Relaxed surfaces of SrGaMn2AsO3 (I4mm)

Miller indices refer to the conventional cell with roughly a = 4.2 Å, c = 12.7 Å. A slab's termination, or an adsorbate's site, needn't be the most stable one. Unless it was free, the lattice is the bulk crystal's, which may come from another functional.

A (101) slab (6 As, 6 Ga, 12 Mn, 18 O and 6 Sr atoms), relaxed in r2SCAN with the first 16 atoms held:
48
Lattice="4.2708 0 0 0 13.3609 0 0 0 26.5993" pbc="T T F"
Mn 0 1.943 11.747
Mn 2.135 8.623 11.747
O 2.135 2.228 11.843
O 0 8.909 11.843
O 0 3.905 12.409
O 2.135 10.585 12.409
Ga 2.135 4.043 12.456
Ga 0 10.724 12.456
As 2.135 6.505 13.286
As 0 13.185 13.286
Mn 2.135 1.26 13.77
Mn 0 7.94 13.77
O 2.135 3.222 14.432
O 0 9.903 14.432
Sr 0 4.468 14.853
Sr 2.135 11.149 14.853
Mn 0 3.477 7.826
O 2.135 3.772 7.786
Mn 2.135 10.158 7.826
O 0 10.453 7.786
O 0 5.287 8.574
O 2.135 11.968 8.574
Ga 2.135 5.438 8.675
Ga 0 12.118 8.675
As 0 1.227 9.186
As 2.135 7.907 9.186
Mn 2.135 2.614 9.609
Mn 0 9.295 9.609
O 2.135 4.596 10.487
O 0 11.276 10.487
Sr 0 5.917 10.898
Sr 2.135 12.597 10.898
Mn 0 0.501 15.814
Mn 2.135 7.181 15.814
O 2.135 0.807 15.858
O 0 7.488 15.858
O 0 2.529 16.398
Ga 2.135 2.674 16.429
O 2.135 9.209 16.398
Ga 0 9.355 16.429
As 2.135 5.19 17.593
As 0 11.87 17.593
Mn 0 6.655 17.77
Mn 2.135 13.336 17.77
O 2.135 1.892 18.332
O 0 8.573 18.332
Sr 0 2.979 18.729
Sr 2.135 9.659 18.729

A (100) slab (6 As, 6 Ga, 12 Mn, 18 O and 6 Sr atoms), relaxed in r2SCAN with the first 16 atoms held:
48
Lattice="4.2708 0 0 0 12.66 0 0 0 26.0771" pbc="T T F"
Sr 2.135 1.267 11.971
Mn 0 4.211 11.971
O 2.135 4.513 11.971
O 0 6.282 11.971
Ga 2.135 6.428 11.971
As 2.135 9.026 11.971
Mn 0 10.541 11.971
O 0 12.612 11.971
Ga 0 0.098 14.106
As 0 2.696 14.106
Mn 2.135 4.211 14.106
O 2.135 6.282 14.106
Sr 0 7.597 14.106
Mn 2.135 10.541 14.106
O 0 10.843 14.106
O 2.135 12.612 14.106
As 2.135 9.12 7.492
O 2.135 4.74 7.567
Mn 0 4.523 7.729
Sr 2.135 1.052 7.788
Mn 0 10.494 7.755
O 0 6.443 7.897
Ga 2.135 6.644 7.915
O 0 12.537 7.88
As 0 2.738 9.708
Mn 2.135 10.447 9.733
Mn 2.135 4.267 9.759
Ga 0 0.005 9.884
O 2.135 6.338 9.908
Sr 0 7.741 9.921
O 0 10.731 9.897
O 2.135 12.559 9.881
O 0 0.008 16.169
Sr 2.135 1.411 16.156
O 2.135 4.4 16.18
O 0 6.229 16.196
Ga 2.135 6.334 16.194
Mn 0 4.117 16.344
Mn 0 10.598 16.318
As 2.135 9.068 16.369
O 2.135 0.113 18.18
Ga 0 0.314 18.162
O 2.135 6.206 18.197
Mn 2.135 4.164 18.323
Sr 0 7.382 18.29
Mn 2.135 10.853 18.348
O 0 11.071 18.511
As 0 2.79 18.585

A (213) slab (12 As, 12 Ga, 24 Mn, 36 O and 12 Sr atoms), relaxed in r2SCAN with the first 36 atoms held:
96
Lattice="9.5499 0 0 -1.91 13.8963 0 0 0 26.5699" pbc="T T F"
As 3.82 0.694 11.301
As 2.865 7.642 11.301
Sr 6.685 2.389 11.582
Sr 5.73 9.338 11.582
O 4.775 3.981 11.91
Mn 7.64 6.262 11.926
O 3.82 10.93 11.91
Mn 6.685 13.21 11.926
Ga 0 3.848 11.97
Ga -0.955 10.796 11.97
O 7.64 4.375 12.78
Mn 0.955 6.656 12.796
O 6.685 11.323 12.78
Mn 0 13.604 12.796
O 5.73 6.381 12.92
O 4.775 13.329 12.92
As 0 1.482 13.041
As -0.955 8.43 13.041
Sr 2.865 3.177 13.322
Sr 1.91 10.125 13.322
O 0.955 4.769 13.65
O 0 11.717 13.65
Mn 4.775 0.101 13.666
Ga 5.73 4.636 13.71
Mn 3.82 7.049 13.666
Ga 4.775 11.584 13.71
Mn 7.64 0.495 14.536
O 3.82 5.163 14.52
Mn 6.685 7.443 14.536
O 2.865 12.111 14.52
O 2.865 0.22 14.66
O 1.91 7.168 14.66
As 5.73 2.269 14.781
As 4.775 9.217 14.781
Sr 8.595 3.964 15.062
Sr 7.64 10.913 15.062
O 7.422 3.808 7.751
O 6.467 10.757 7.751
Mn 5.687 4.638 8.462
Mn 4.732 11.586 8.462
Ga 7.334 2.264 8.75
Ga 6.379 9.213 8.75
Mn 8.77 4.837 8.927
Mn 7.815 11.785 8.927
O 5.632 2.807 9.438
O 3.789 4.731 9.395
As 6.784 6.833 9.37
O 4.677 9.755 9.438
O 2.834 11.679 9.395
As 5.829 13.782 9.37
Sr 0.93 1.42 9.997
Sr -0.025 8.368 9.997
O 8.611 3.08 10.1
Mn 1.927 5.31 10.089
O 7.656 10.028 10.1
Mn 0.972 12.258 10.089
Ga 3.936 3.108 10.404
Ga 2.981 10.056 10.404
Mn 4.791 5.925 10.949
Mn 3.836 12.873 10.949
O 1.95 3.447 10.952
O 0.065 5.546 11.047
O 0.995 10.395 10.952
O -0.89 12.495 11.047
O 6.612 5.496 15.174
O 5.657 12.445 15.174
Mn 1.033 0.776 15.512
Ga 1.99 5.363 15.483
Mn 0.078 7.724 15.512
Ga 1.035 12.311 15.483
O 8.797 1.324 16.134
O 0.216 5.882 16.149
O 7.842 8.272 16.134
O -0.739 12.83 16.149
Mn 3.896 1.16 16.269
Mn 2.941 8.108 16.269
As 2.115 2.963 16.689
As 1.16 9.911 16.689
Sr 4.908 4.949 16.847
Sr 3.953 11.897 16.847
O 2.864 6.298 17.018
O 1.909 13.246 17.018
Mn 6.962 1.686 17.074
Mn 6.007 8.634 17.074
Mn 0.048 2.057 17.933
O 5.936 6.888 17.905
Mn -0.907 9.005 17.933
O 4.981 13.836 17.905
Ga 7.51 6.071 18.247
Ga 6.555 13.019 18.247
Sr 1.015 5.632 18.419
Sr 0.06 12.581 18.419
As 7.679 3.704 18.579
As 6.724 10.652 18.579
O 0.228 0.27 18.761
O -0.727 7.218 18.761

A (114) slab (10 As, 10 Ga, 20 Mn, 30 O and 10 Sr atoms), relaxed in r2SCAN with the first 32 atoms held:
80
Lattice="6.0399 0 0 0 17.4984 0 0 0 26.4535" pbc="T T F"
Ga 3.02 0.481 11.207
Ga 0 9.231 11.207
Sr 0 1.327 12.014
Sr 3.02 10.076 12.014
O 3.02 5.76 12.07
O 0 14.509 12.07
O 1.51 8.082 12.199
O 4.53 8.082 12.199
O 1.51 16.831 12.199
O 4.53 16.831 12.199
As 3.02 2.361 13.001
Mn 1.51 4.499 12.954
Mn 4.53 4.499 12.954
As 0 11.11 13.001
Mn 1.51 13.249 12.954
Mn 4.53 13.249 12.954
Ga 3.02 7.146 13.392
Ga 0 15.895 13.392
Sr 0 7.992 14.199
Sr 3.02 16.741 14.199
O 0 3.675 14.255
O 3.02 12.424 14.255
O 1.51 5.997 14.384
O 4.53 5.997 14.384
O 1.51 14.747 14.384
O 4.53 14.747 14.384
Mn 1.51 2.415 15.139
Mn 4.53 2.415 15.139
Mn 1.51 11.164 15.139
Mn 4.53 11.164 15.139
As 0 0.276 15.186
As 3.02 9.025 15.186
O 0 1.195 7.868
O 3.02 9.944 7.868
As 3.02 6.534 8.608
Mn 1.634 8.661 8.621
Mn 4.406 8.661 8.621
As 0 15.283 8.608
Mn 1.386 17.41 8.621
Mn 4.654 17.41 8.621
Ga 0 2.399 9.257
Ga 3.02 11.148 9.257
O 0 8.023 9.729
O 3.02 16.772 9.729
Sr 3.02 3.578 9.976
Sr 0 12.327 9.976
O 1.548 1.538 10.072
O 4.492 1.538 10.072
O 1.472 10.287 10.072
O 4.568 10.287 10.072
As 0 4.496 10.708
Mn 1.532 6.645 10.675
Mn 4.508 6.645 10.675
As 3.02 13.245 10.708
Mn 1.488 15.394 10.675
Mn 4.552 15.394 10.675
Ga 0 5.206 15.518
Ga 3.02 13.956 15.518
O 3.02 1.208 16.109
O 0 9.957 16.109
Sr 3.02 5.786 16.417
Sr 0 14.535 16.417
O 1.646 3.754 16.633
O 4.394 3.754 16.633
O 1.374 12.503 16.633
O 4.666 12.503 16.633
Mn 1.564 0.136 17.293
Mn 4.476 0.136 17.293
Mn 1.456 8.885 17.293
Mn 4.584 8.885 17.293
Ga 3.02 2.549 17.553
As 0 6.689 17.553
Ga 0 11.298 17.553
As 3.02 15.438 17.553
O 1.603 1.685 18.437
O 4.437 1.685 18.437
O 1.417 10.434 18.437
O 4.623 10.435 18.437
Sr 0 3.392 18.472
Sr 3.02 12.141 18.472
